Relaxed structures from a DFT study of these cases:
- an O vacancy with added N near the interface of amorphous Al2O3 on bixbyite In2O3(001)
- an O vacancy near the interface of amorphous Al2O3 on bixbyite In2O3(001)

They can include metastable forms and reference structures, such as a clean host or a free molecule. Learned potentials proposed many of the starting structures, and made any amorphous part.

A periodic cell (Al44In48NO137, charge +2, net moment 1 μB), relaxed in r2SCAN:
230
Lattice="10.1571 0 0 0 10.1571 0 0 0 26.5713" pbc="T T T"
O 6.517 4.063 0.101
O 1.986 4.524 0.312
O 3.893 9.487 0.348
In 2.69 7.79 0.966
In 7.889 2.714 1.104
In 0.091 4.977 1.079
In 7.609 7.768 1.142
In 0.218 9.845 1.068
In 5.305 0.586 1.242
In 2.714 2.784 1.253
In 5.35 5.443 1.251
O 9.317 1.257 2.085
O 1.202 6.451 2.141
O 6.317 9.109 2.133
O 4.216 4.04 2.229
O 4.013 6.8 2.342
O 1.723 9.179 2.414
O 3.675 1.339 2.549
O 8.749 4.148 2.473
O 6.796 6.35 2.52
O 9.079 8.672 2.466
O 6.516 1.757 2.613
O 1.379 3.636 2.696
In 7.827 0.133 3.314
In 2.659 5.254 3.306
In 0.479 7.768 3.645
In 9.976 2.682 3.674
In 5.519 7.77 3.66
In 4.924 2.682 3.756
In 2.665 0.161 3.987
In 7.79 5.231 4.047
O 1.343 1.701 4.832
O 6.442 3.686 4.825
O 9.104 6.817 4.804
O 4.003 8.73 4.764
O 8.739 1.273 4.864
O 3.655 4.147 4.902
O 1.729 6.358 4.884
O 6.79 9.202 4.857
O 6.315 6.446 5.233
O 1.246 9.111 5.21
O 4.097 1.342 5.281
O 9.2 4.035 5.258
In 0.144 0.492 6.204
In 2.678 2.712 6.201
In 7.771 2.697 6.211
In 5.213 4.908 6.218
In 0.151 5.593 6.205
In 2.664 7.783 6.204
In 7.747 7.782 6.195
In 5.221 9.966 6.196
O 6.331 1.359 7.181
O 1.259 4.055 7.192
O 4.097 6.447 7.198
O 9.178 9.119 7.182
O 1.706 1.283 7.582
O 9.098 1.72 7.636
O 6.783 4.124 7.554
O 8.721 6.366 7.561
O 6.401 8.743 7.633
O 3.631 9.206 7.558
O 4.009 3.669 7.666
O 1.329 6.831 7.659
In 7.744 0.159 8.379
In 2.678 5.253 8.396
In 0.487 2.7 8.718
In 5.557 2.704 8.735
In 4.847 7.799 8.741
In 9.93 7.788 8.747
In 2.658 0.166 9.092
In 7.749 5.247 9.068
O 9.109 3.665 9.832
O 6.772 1.266 9.939
O 4.009 1.736 9.912
O 6.391 6.827 9.871
O 1.298 8.761 9.932
O 8.693 9.213 9.947
O 1.712 4.13 9.951
O 3.611 6.386 9.965
O 6.353 4.06 10.304
O 9.16 6.446 10.349
O 4.059 9.157 10.343
O 1.232 1.365 10.368
In 7.77 2.687 11.214
In 0.155 4.891 11.216
In 5.214 5.601 11.25
In 5.186 0.546 11.291
In 2.674 2.703 11.282
In 2.657 7.82 11.29
In 7.697 7.786 11.273
In 0.087 9.993 11.29
O 4.11 4.05 12.161
O 6.254 9.142 12.243
O 1.224 6.414 12.323
O 9.152 1.35 12.374
O 8.772 4.096 12.542
O 6.419 1.828 12.655
O 1.389 3.673 12.726
O 6.716 6.35 12.701
O 3.989 6.885 12.684
O 9.043 8.77 12.654
O 3.603 1.333 12.817
O 1.619 9.155 12.782
In 7.645 0.136 13.435
In 2.721 5.286 13.403
In 0.326 7.681 13.733
In 4.889 2.789 13.794
In 10.01 2.753 13.78
In 5.446 7.825 13.849
In 7.891 5.188 14.05
In 2.582 0.143 14.238
O 3.942 4.362 14.814
O 8.891 6.855 14.773
O 6.96 8.963 14.916
O 0.993 1.37 14.995
O 4.108 9.055 14.97
O 6.634 3.729 15.078
O 5.664 1.321 15.243
O 8.495 1.301 15.172
O 9.326 4.054 15.29
O 2.188 6.245 15.302
O 6.267 6.442 15.602
O 0.932 8.55 15.67
Al 7.083 2.142 15.781
Al 7.662 7.635 15.766
Al 9.893 0.699 16.048
Al 4.746 0.099 16.109
O 3.244 1.051 16.296
O 1.625 3.802 16.344
Al 3.083 4.886 16.293
Al 6.05 4.852 16.356
N 9.976 9.022 16.352
Al 0.028 4.643 16.695
Al 1.954 2.099 16.834
Al 1.664 7.091 16.816
O 4.662 4.087 17.145
O 0.087 6.333 17.191
O 7.53 4.882 17.416
O 0.514 1.234 17.544
O 7.226 2.069 17.532
O 7.933 7.802 17.492
O 5.625 9.766 17.55
O 2.849 6.003 17.711
O 1.387 8.327 18.126
Al 9.725 8.048 18.245
O 9.757 3.846 18.302
Al 7.773 6.316 18.445
O 2.452 2.805 18.482
Al 7.985 3.42 18.456
Al 4.181 3.214 18.596
Al 6.444 0.807 18.723
Al 5.726 8.321 18.751
O 4.036 8.007 19.01
O 6.219 6.615 19.169
Al 0.64 0.709 19.28
O 4.925 1.739 19.312
Al 1.078 3.597 19.39
Al 2.487 8.688 19.441
O 9.552 9.567 19.406
Al 3.267 6.174 19.485
O 9.019 6.854 19.575
O 6.871 3.92 19.696
O 4.276 4.557 19.705
O 6.671 9.437 19.715
O 2.328 0.256 19.756
O 7.672 1.47 19.963
O 0.283 2.206 20.201
O 1.853 4.903 20.257
O 2.104 7.311 20.433
Al 5.938 5.366 20.552
Al 8.186 9.844 20.659
Al 3.92 1 20.776
Al 6.529 2.593 20.939
O 4.383 6.333 21.168
Al 8.629 6.781 21.334
O 3.114 2.466 21.513
Al 3.751 4.191 21.468
Al 9.334 2.289 21.647
O 5.549 1.254 21.713
O 7.302 5.712 21.675
Al 1.667 6.138 21.742
O 3.716 9.516 21.747
O 5.491 3.963 21.795
O 7.922 8.383 21.801
O 9.2 0.531 21.969
O 7.809 2.979 22.089
O 10.072 6.095 22.108
Al 4.005 7.735 22.201
O 0.198 3.397 22.575
O 2.553 4.671 22.686
O 1.498 0.98 22.94
Al 1.875 2.855 22.863
O 2.455 7.327 22.928
Al 6.94 4.262 23.09
Al 2.941 0.003 23.21
Al 0.016 0.069 23.396
Al 6.957 8.315 23.352
Al 5.741 1.206 23.471
Al 9.972 4.941 23.495
O 5.229 7.792 23.493
O 0.132 8.569 23.948
O 6.928 10.053 23.96
O 4.119 0.94 24.107
O 6.171 2.759 24.143
O 6.126 5.441 24.142
O 8.417 4.676 24.183
O 7.964 7.386 24.432
O 1.722 3.15 24.635
O 0.9 5.851 24.607
Al 1.782 7.718 24.587
O 2.509 9.371 24.668
O 9.51 1.075 24.757
Al 4.844 6.394 24.901
Al 2.368 4.88 25.214
O 4.145 4.61 25.327
Al 7.48 5.807 25.281
Al 7.942 0.381 25.37
Al 9.453 7.795 25.401
O 3.159 6.832 25.498
Al 0.498 2.254 25.581
Al 5.296 3.28 25.583
Al 3.248 0.491 25.759
O 6.039 6.756 26.291
O 0.888 8.086 26.325
O 8.62 9.175 26.303
O 4.238 2.022 26.43
O 1.607 1.173 26.539
O 6.948 1.211 26.495
O 9.614 3.244 26.542
O 8.804 6.359 26.542

A periodic cell (Al44In48NO137, charge +2, net moment 1 μB), relaxed in r2SCAN:
230
Lattice="10.1571 0 0 0 10.1571 0 0 0 26.5713" pbc="T T T"
O 9.533 3.257 0.03
O 8.796 6.339 0.016
O 6.476 4.06 0.108
O 1.921 4.5 0.272
O 3.847 9.511 0.33
In 2.667 7.813 0.972
In 7.832 2.7 1.139
In 0.061 4.962 1.137
In 7.589 7.772 1.144
In 0.183 9.846 1.056
In 5.268 0.584 1.247
In 2.692 2.794 1.236
In 5.352 5.451 1.294
O 9.301 1.249 2.083
O 1.198 6.462 2.134
O 6.29 9.11 2.134
O 4.186 4.045 2.223
O 3.996 6.813 2.341
O 1.699 9.204 2.404
O 3.643 1.353 2.538
O 8.71 4.132 2.507
O 6.793 6.357 2.539
O 9.061 8.67 2.464
O 6.485 1.748 2.627
O 1.351 3.652 2.683
In 7.812 0.126 3.322
In 2.648 5.26 3.317
In 0.468 7.777 3.649
In 9.964 2.677 3.686
In 5.512 7.773 3.676
In 4.903 2.688 3.763
In 2.654 0.165 3.991
In 7.782 5.232 4.077
O 1.34 1.709 4.832
O 6.432 3.68 4.831
O 9.103 6.816 4.805
O 3.994 8.735 4.761
O 8.735 1.268 4.864
O 3.648 4.149 4.903
O 1.721 6.366 4.881
O 6.785 9.197 4.86
O 6.311 6.445 5.244
O 1.244 9.114 5.207
O 4.093 1.339 5.275
O 9.2 4.032 5.271
In 0.147 0.493 6.213
In 2.681 2.708 6.214
In 7.772 2.691 6.222
In 5.215 4.901 6.232
In 0.156 5.588 6.215
In 2.666 7.783 6.211
In 7.751 7.78 6.206
In 5.222 9.968 6.205
O 6.337 1.355 7.184
O 1.267 4.049 7.199
O 4.099 6.444 7.197
O 9.186 9.114 7.181
O 1.719 1.274 7.581
O 9.111 1.717 7.638
O 6.794 4.121 7.556
O 8.73 6.362 7.556
O 6.411 8.745 7.632
O 3.642 9.202 7.552
O 4.023 3.66 7.669
O 1.338 6.821 7.655
In 7.759 0.152 8.389
In 2.688 5.245 8.406
In 0.507 2.687 8.735
In 4.867 7.791 8.744
In 5.576 2.7 8.751
In 9.945 7.784 8.75
In 2.681 0.161 9.097
In 7.773 5.235 9.073
O 9.133 3.652 9.841
O 6.8 1.261 9.938
O 4.035 1.723 9.918
O 6.417 6.818 9.859
O 1.322 8.757 9.905
O 1.74 4.114 9.96
O 3.637 6.372 9.962
O 8.72 9.207 9.954
O 6.389 4.045 10.307
O 9.185 6.428 10.332
O 4.093 9.151 10.331
O 1.256 1.354 10.373
In 7.811 2.667 11.232
In 0.179 4.884 11.225
In 5.25 5.586 11.245
In 5.223 0.534 11.302
In 2.707 2.68 11.3
In 2.678 7.817 11.273
In 7.734 7.769 11.277
In 0.122 9.971 11.307
O 4.153 4.028 12.163
O 6.285 9.122 12.243
O 1.24 6.425 12.302
O 9.197 1.329 12.41
O 6.465 1.807 12.646
O 8.827 4.066 12.564
O 1.417 3.66 12.726
O 6.766 6.329 12.666
O 4.022 6.883 12.668
O 9.088 8.727 12.668
O 1.689 9.164 12.722
O 3.663 1.319 12.84
In 2.735 5.285 13.343
In 7.68 0.088 13.455
In 10.071 2.721 13.822
In 4.941 2.774 13.825
In 0.408 7.7 13.8
In 5.472 7.791 13.848
In 7.926 5.178 14.038
In 2.642 0.081 14.24
O 3.939 4.425 14.789
O 8.979 6.78 14.839
O 6.969 8.884 14.905
O 1.151 1.438 15.021
O 6.691 3.647 15.02
O 4.164 9.04 15.038
O 8.691 1.036 15.246
O 5.851 1.246 15.192
O 2.067 6.355 15.2
O 9.314 3.971 15.35
O 6.333 6.352 15.486
O 0.854 8.895 15.525
Al 7.303 2.068 15.717
Al 7.706 7.585 15.754
Al 0.054 0.302 15.928
Al 4.846 0.135 16.112
Al 3.07 4.988 16.244
O 3.396 1.158 16.285
Al 6.11 4.786 16.289
O 1.644 3.873 16.363
Al 1.969 2.097 16.728
Al 0.027 4.673 16.722
Al 1.628 7.309 16.664
O 4.673 4.145 17.091
O 0.203 6.371 17.32
N 8.715 8.36 17.319
O 7.56 4.865 17.368
O 0.616 1.024 17.47
O 7.249 2.12 17.461
O 2.901 6.188 17.586
O 7.502 7.624 17.599
O 5.669 9.865 17.631
O 1.439 8.501 18.025
O 9.788 3.845 18.317
O 2.475 2.775 18.433
Al 4.179 3.265 18.515
Al 8.027 3.357 18.523
Al 6.563 0.933 18.689
Al 10.027 7.779 18.657
Al 7.609 5.989 18.751
Al 5.865 8.41 18.797
O 4.14 8.059 19.051
Al 0.76 0.617 19.218
O 5.068 1.923 19.356
Al 1.104 3.525 19.361
Al 3.29 6.217 19.37
Al 2.581 8.722 19.364
O 6.214 6.761 19.459
O 4.29 4.635 19.61
O 2.482 0.278 19.715
O 7.076 4.351 19.692
O 8.957 6.724 19.694
O 9.819 9.397 19.693
O 6.926 9.6 19.694
O 7.763 1.921 19.813
O 0.323 2.089 20.107
O 1.906 4.856 20.212
O 1.95 7.298 20.22
Al 5.853 5.475 20.707
Al 3.932 1.033 20.755
Al 8.37 9.593 20.766
Al 6.42 2.695 20.899
O 4.223 6.345 21.196
Al 3.613 4.227 21.347
Al 9.178 2.282 21.415
O 3.056 2.472 21.458
Al 8.6 6.648 21.485
O 5.552 1.261 21.676
O 5.378 3.982 21.717
Al 1.642 6.15 21.666
O 3.718 9.526 21.771
O 7.199 5.722 21.893
O 7.928 8.276 21.877
O 9.086 0.559 21.963
O 7.708 2.99 22.066
O 10.088 6.026 22.146
O 0.097 3.381 22.312
Al 3.966 7.759 22.254
O 2.454 4.68 22.636
Al 1.742 2.877 22.743
O 2.363 7.376 22.843
O 1.44 1.027 22.961
Al 2.895 0.059 23.184
Al 6.979 4.225 23.157
Al 10.093 0.142 23.401
Al 5.726 1.198 23.444
Al 6.933 8.251 23.417
Al 10.082 4.801 23.548
O 5.212 7.702 23.513
O 0.082 8.64 23.945
O 6.871 10.005 23.97
O 4.078 1.002 24.068
O 6.167 2.733 24.144
O 8.475 4.622 24.212
O 6.132 5.336 24.252
O 1.312 3.4 24.479
O 7.957 7.317 24.463
Al 1.739 7.761 24.541
O 0.824 6.003 24.64
O 2.527 9.374 24.625
O 9.416 1.114 24.761
Al 4.832 6.339 24.921
O 4.045 4.579 25.243
Al 2.297 5.009 25.223
Al 7.509 5.736 25.338
Al 7.889 0.352 25.385
Al 9.465 7.745 25.394
Al 5.257 3.308 25.548
O 3.126 6.825 25.451
Al 0.38 2.319 25.57
Al 3.225 0.519 25.73
O 6.003 6.745 26.313
O 0.885 8.145 26.322
O 8.595 9.143 26.286
O 1.589 1.261 26.425
O 4.219 2.038 26.411
O 6.915 1.182 26.52

A periodic cell (Al44In48NO137, charge +3), relaxed in r2SCAN:
230
Lattice="10.1571 0 0 0 10.1571 0 0 0 26.5713" pbc="T T T"
O 6.575 4.121 0.044
O 2.025 4.526 0.29
O 3.907 9.479 0.336
In 2.69 7.793 0.968
In 7.911 2.726 1.099
In 0.117 4.981 1.075
In 0.221 9.841 1.065
In 5.314 0.584 1.24
In 5.351 5.452 1.25
In 7.619 7.769 1.155
In 2.729 2.778 1.25
O 9.325 1.264 2.067
O 1.216 6.454 2.132
O 6.325 9.115 2.132
O 4.236 4.034 2.212
O 4.017 6.802 2.341
O 1.731 9.181 2.407
O 3.688 1.337 2.542
O 8.764 4.156 2.462
O 6.798 6.351 2.516
O 9.088 8.68 2.465
O 6.529 1.77 2.595
O 1.387 3.647 2.672
In 7.834 0.142 3.31
In 2.673 5.258 3.304
In 0.487 7.772 3.643
In 9.987 2.689 3.667
In 5.524 7.776 3.662
In 4.938 2.683 3.752
In 2.673 0.165 3.982
In 7.8 5.237 4.042
O 1.353 1.711 4.819
O 6.451 3.693 4.817
O 9.11 6.823 4.796
O 4.009 8.737 4.76
O 8.75 1.283 4.852
O 3.665 4.151 4.888
O 1.735 6.364 4.877
O 6.797 9.211 4.851
O 9.21 4.042 5.248
O 6.324 6.453 5.227
O 1.253 9.12 5.202
O 4.104 1.349 5.273
In 0.15 0.499 6.194
In 2.686 2.718 6.193
In 7.779 2.705 6.202
In 5.22 4.916 6.209
In 0.157 5.6 6.199
In 2.67 7.791 6.197
In 7.754 7.79 6.188
In 5.228 9.973 6.191
O 6.338 1.368 7.173
O 1.267 4.063 7.181
O 4.102 6.455 7.189
O 9.185 9.127 7.175
O 6.789 4.132 7.546
O 1.71 1.29 7.572
O 9.104 1.728 7.626
O 8.728 6.374 7.555
O 6.407 8.751 7.627
O 3.635 9.214 7.553
O 4.015 3.678 7.654
O 1.335 6.84 7.654
In 7.749 0.168 8.366
In 2.685 5.261 8.383
In 0.491 2.708 8.704
In 5.563 2.713 8.721
In 4.85 7.806 8.728
In 9.935 7.796 8.738
In 2.662 0.175 9.083
In 7.752 5.255 9.057
O 9.112 3.671 9.824
O 6.779 1.275 9.933
O 4.014 1.747 9.901
O 1.717 4.139 9.939
O 6.39 6.833 9.864
O 1.298 8.771 9.938
O 8.694 9.223 9.938
O 3.616 6.392 9.957
O 6.356 4.069 10.298
O 9.162 6.457 10.346
O 4.06 9.166 10.338
O 1.236 1.376 10.362
In 7.771 2.698 11.205
In 0.157 4.894 11.195
In 5.217 5.607 11.24
In 5.192 0.557 11.271
In 2.68 2.72 11.264
In 2.665 7.825 11.275
In 7.69 7.797 11.252
In 0.081 10.011 11.271
O 4.114 4.063 12.16
O 6.248 9.151 12.237
O 1.234 6.41 12.304
O 9.152 1.359 12.372
O 8.777 4.11 12.536
O 9.03 8.783 12.637
O 6.421 1.836 12.651
O 1.399 3.683 12.721
O 6.719 6.363 12.706
O 3.985 6.892 12.681
O 3.606 1.35 12.801
O 1.607 9.149 12.808
In 7.637 0.146 13.419
In 2.724 5.295 13.403
In 0.302 7.67 13.668
In 4.894 2.805 13.779
In 10.016 2.767 13.76
In 5.442 7.839 13.831
In 7.893 5.195 14.047
In 2.596 0.175 14.212
O 3.94 4.371 14.816
O 8.912 6.872 14.783
O 6.966 8.965 14.914
O 0.977 1.365 14.99
O 4.097 9.056 14.961
O 6.631 3.729 15.075
O 5.634 1.325 15.247
O 8.467 1.295 15.171
O 9.326 4.053 15.285
O 2.178 6.257 15.327
O 6.272 6.435 15.607
O 0.862 8.558 15.73
Al 7.057 2.138 15.78
Al 7.644 7.625 15.761
Al 9.867 0.752 16.047
Al 4.732 0.09 16.113
O 3.22 1.026 16.303
O 1.622 3.789 16.347
Al 3.084 4.867 16.299
Al 6.05 4.843 16.359
N 10.05 9.065 16.431
Al 0.019 4.625 16.7
Al 1.954 2.092 16.852
Al 1.667 7.031 16.87
O 4.662 4.072 17.146
O 0.082 6.311 17.22
O 7.534 4.872 17.417
O 7.219 2.06 17.53
O 7.985 7.799 17.475
O 0.502 1.219 17.555
O 5.612 9.751 17.554
O 2.848 5.963 17.74
O 1.391 8.304 18.143
O 9.757 3.825 18.307
Al 9.728 8.03 18.307
Al 7.774 6.314 18.435
O 2.447 2.798 18.493
Al 7.98 3.406 18.463
Al 4.18 3.21 18.604
Al 6.439 0.798 18.722
Al 5.701 8.318 18.768
O 4.018 7.993 19.027
O 6.217 6.615 19.154
Al 0.632 0.708 19.307
O 4.921 1.731 19.315
Al 1.075 3.591 19.406
O 9.558 9.553 19.433
Al 3.266 6.165 19.511
Al 2.48 8.682 19.476
O 9.002 6.843 19.593
O 6.865 3.917 19.697
O 4.274 4.553 19.712
O 6.667 9.428 19.716
O 2.317 0.251 19.763
O 7.667 1.462 19.957
O 0.278 2.204 20.22
O 1.861 4.88 20.294
O 2.079 7.292 20.442
Al 5.928 5.356 20.547
Al 8.172 9.84 20.675
Al 3.92 0.995 20.784
Al 6.524 2.583 20.935
O 4.38 6.334 21.172
Al 8.611 6.774 21.354
O 3.109 2.458 21.52
Al 3.74 4.181 21.477
O 5.549 1.242 21.714
Al 9.333 2.284 21.67
O 7.278 5.708 21.69
O 3.707 9.504 21.745
O 5.483 3.953 21.794
Al 1.652 6.127 21.766
O 7.909 8.377 21.814
O 9.187 0.527 21.981
O 7.805 2.977 22.083
O 10.054 6.079 22.117
Al 3.999 7.729 22.213
O 0.194 3.389 22.604
O 2.563 4.665 22.721
O 1.488 0.967 22.933
Al 1.874 2.84 22.873
O 2.443 7.325 22.933
Al 6.922 4.248 23.081
Al 2.93 10.151 23.21
Al 0.009 0.057 23.404
Al 6.957 8.31 23.373
Al 5.738 1.196 23.474
Al 9.941 4.931 23.51
O 5.222 7.792 23.509
O 0.108 8.552 23.948
O 6.928 10.049 23.969
O 4.117 0.924 24.104
O 6.162 2.758 24.131
O 6.081 5.431 24.14
O 8.379 4.662 24.187
O 7.938 7.342 24.443
O 1.752 3.124 24.641
O 0.886 5.83 24.608
Al 1.761 7.718 24.595
O 2.49 9.37 24.67
O 9.518 1.068 24.766
Al 4.839 6.45 24.913
Al 2.377 4.871 25.175
Al 7.452 5.749 25.34
Al 7.944 0.384 25.376
O 4.172 4.611 25.353
Al 9.429 7.774 25.405
O 3.148 6.826 25.483
Al 0.516 2.243 25.583
Al 5.324 3.266 25.595
Al 3.252 0.485 25.757
O 6.027 6.767 26.294
O 0.876 8.074 26.322
O 8.606 9.168 26.3
O 4.256 2.021 26.427
O 1.621 1.167 26.545
O 6.949 1.248 26.478
O 9.64 3.261 26.527
O 8.798 6.346 26.555

A periodic cell (Al44In48NO137, charge +4, net moment 1 μB), relaxed in r2SCAN:
230
Lattice="10.1571 0 0 0 10.1571 0 0 0 26.5713" pbc="T T T"
O 6.67 4.136 0.047
O 2.12 4.519 0.22
O 3.916 9.368 0.329
In 2.643 7.776 1.037
In 7.968 2.719 1.148
In 0.188 4.948 1.059
In 0.223 9.831 1.074
In 2.767 2.762 1.231
In 5.339 5.434 1.233
In 7.651 7.737 1.197
In 5.292 0.519 1.293
O 9.338 1.252 2.068
O 1.227 6.437 2.138
O 6.346 9.09 2.14
O 4.27 3.995 2.2
O 4.016 6.775 2.336
O 1.722 9.181 2.422
O 8.81 4.161 2.473
O 6.788 6.319 2.513
O 9.107 8.671 2.473
O 3.689 1.31 2.552
O 6.542 1.743 2.582
O 1.409 3.639 2.624
In 7.852 0.134 3.341
In 2.689 5.237 3.327
In 10.018 2.701 3.689
In 0.495 7.763 3.675
In 5.531 7.756 3.683
In 4.958 2.667 3.767
In 2.678 0.165 4.014
In 7.815 5.23 4.052
O 1.372 1.724 4.83
O 6.47 3.686 4.817
O 9.113 6.823 4.802
O 4.016 8.731 4.76
O 8.772 1.29 4.855
O 3.684 4.141 4.885
O 1.745 6.363 4.88
O 6.802 9.205 4.855
O 6.339 6.448 5.23
O 1.261 9.125 5.214
O 4.116 1.348 5.281
O 9.23 4.045 5.255
In 0.164 0.509 6.219
In 2.702 2.724 6.219
In 7.796 2.712 6.221
In 5.233 4.92 6.222
In 0.164 5.605 6.225
In 2.681 7.795 6.217
In 7.763 7.794 6.208
In 5.24 9.978 6.21
O 6.351 1.379 7.179
O 1.282 4.071 7.197
O 4.114 6.464 7.193
O 9.193 9.137 7.185
O 1.723 1.302 7.586
O 9.12 1.74 7.637
O 6.804 4.144 7.551
O 8.739 6.384 7.558
O 6.418 8.764 7.633
O 3.642 9.231 7.562
O 4.031 3.691 7.658
O 1.344 6.852 7.663
In 7.761 0.182 8.385
In 2.697 5.275 8.401
In 0.503 2.719 8.731
In 5.577 2.73 8.736
In 4.856 7.827 8.742
In 9.948 7.816 8.756
In 2.675 0.202 9.107
In 7.753 5.278 9.068
O 9.12 3.693 9.837
O 6.793 1.301 9.94
O 4.022 1.786 9.925
O 6.398 6.859 9.862
O 1.308 8.802 9.947
O 1.727 4.157 9.956
O 3.623 6.42 9.964
O 8.714 9.251 9.958
O 6.355 4.092 10.31
O 9.158 6.474 10.334
O 1.253 1.399 10.389
O 4.068 9.198 10.353
In 7.786 2.727 11.217
In 0.159 4.925 11.202
In 5.219 5.64 11.245
In 5.206 0.592 11.281
In 2.684 2.761 11.296
In 7.707 7.822 11.258
In 2.661 7.859 11.288
In 0.103 10.022 11.315
O 4.11 4.122 12.219
O 1.229 6.455 12.247
O 6.261 9.186 12.239
O 9.177 1.389 12.387
O 8.78 4.148 12.564
O 6.436 1.875 12.653
O 6.723 6.406 12.677
O 3.977 6.93 12.69
O 9.046 8.771 12.675
O 3.633 1.423 12.824
O 1.401 3.728 12.764
O 1.602 9.209 12.855
In 7.659 0.173 13.407
In 2.682 5.378 13.424
In 0.328 7.646 13.747
In 10 2.822 13.8
In 4.925 2.88 13.784
In 5.44 7.865 13.823
In 7.886 5.269 14.046
In 2.624 0.246 14.207
O 3.915 4.527 14.867
O 8.88 6.868 14.887
O 6.92 9.031 14.917
O 4.104 9.105 14.972
O 8.536 1.395 15.127
O 1.036 1.506 15.097
O 6.651 3.761 15.069
O 1.791 6.707 15.065
O 5.672 1.385 15.236
O 9.341 4.122 15.348
O 6.259 6.431 15.503
O 0.049 9.137 15.549
Al 7.105 2.175 15.77
Al 7.614 7.705 15.809
Al 4.776 0.145 16.096
Al 9.884 0.776 16.072
N 9.132 9.128 16.245
O 3.28 1.112 16.291
Al 6.11 4.89 16.34
O 1.641 3.872 16.379
Al 3.232 4.655 16.45
Al 1.927 2.089 16.786
Al 0.029 4.688 16.756
Al 1.728 7.06 16.761
O 4.777 3.992 17.167
O 0.214 6.365 17.444
O 7.287 2.066 17.529
O 7.562 4.912 17.454
O 7.349 7.742 17.542
O 0.537 1.173 17.582
O 2.954 6.005 17.569
O 5.578 9.842 17.586
O 1.548 8.49 17.801
O 9.794 3.832 18.339
O 2.507 2.821 18.447
Al 8.015 3.423 18.457
Al 7.751 6.347 18.5
Al 4.256 3.145 18.627
Al 5.911 8.256 18.628
Al 6.526 0.776 18.713
Al 0.25 7.642 18.966
O 4.16 7.899 18.969
Al 2.676 8.752 19.16
Al 0.727 0.642 19.306
O 5.035 1.745 19.391
Al 1.118 3.536 19.401
Al 3.341 6.164 19.409
O 6.27 6.556 19.4
O 9.819 9.361 19.591
O 2.474 0.255 19.662
O 6.906 3.864 19.723
O 4.304 4.548 19.671
O 9.015 6.738 19.679
O 6.793 9.399 19.666
O 7.776 1.424 19.975
O 1.795 7.349 20.006
O 0.352 2.136 20.221
O 1.893 4.89 20.25
Al 5.967 5.252 20.573
Al 8.272 9.754 20.66
Al 3.956 0.971 20.788
Al 6.527 2.507 20.919
O 4.128 6.31 21.153
Al 3.701 4.192 21.445
Al 8.552 6.686 21.436
O 3.097 2.444 21.486
Al 9.294 2.23 21.612
O 5.563 1.184 21.729
Al 1.644 6.071 21.711
O 3.713 9.486 21.734
O 5.438 3.917 21.787
O 7.215 5.649 21.823
O 7.935 8.323 21.823
O 9.188 0.484 21.996
O 7.781 2.938 22.085
O 10.047 6.006 22.092
Al 3.969 7.737 22.196
O 0.165 3.334 22.573
O 2.534 4.641 22.722
Al 1.848 2.789 22.845
O 2.327 7.381 22.754
O 1.493 0.922 22.939
Al 6.875 4.178 23.109
Al 2.93 10.115 23.204
Al 0.002 0.03 23.415
O 5.253 7.791 23.444
Al 7.006 8.31 23.368
Al 5.743 1.139 23.475
Al 9.913 4.866 23.508
O 0.071 8.521 23.96
O 6.942 10.015 23.994
O 4.125 0.864 24.115
O 6.198 2.69 24.125
O 8.329 4.638 24.191
O 5.924 5.319 24.235
O 7.893 7.279 24.458
Al 1.725 7.635 24.525
O 1.753 3.092 24.607
O 0.873 5.793 24.568
O 2.536 9.255 24.634
O 9.524 1.051 24.775
Al 4.925 6.643 24.87
Al 2.435 4.838 25.072
O 3.191 6.648 25.225
Al 7.944 0.402 25.394
O 4.25 4.338 25.429
Al 7.43 5.66 25.415
Al 9.406 7.739 25.417
Al 0.544 2.21 25.577
Al 5.51 3.033 25.705
Al 3.261 0.389 25.758
O 6.021 6.784 26.302
O 0.909 8.002 26.294
O 8.601 9.166 26.311
O 6.904 1.354 26.414
O 1.644 1.107 26.514
O 4.284 1.895 26.468
O 9.687 3.239 26.528
O 8.8 6.322 26.566
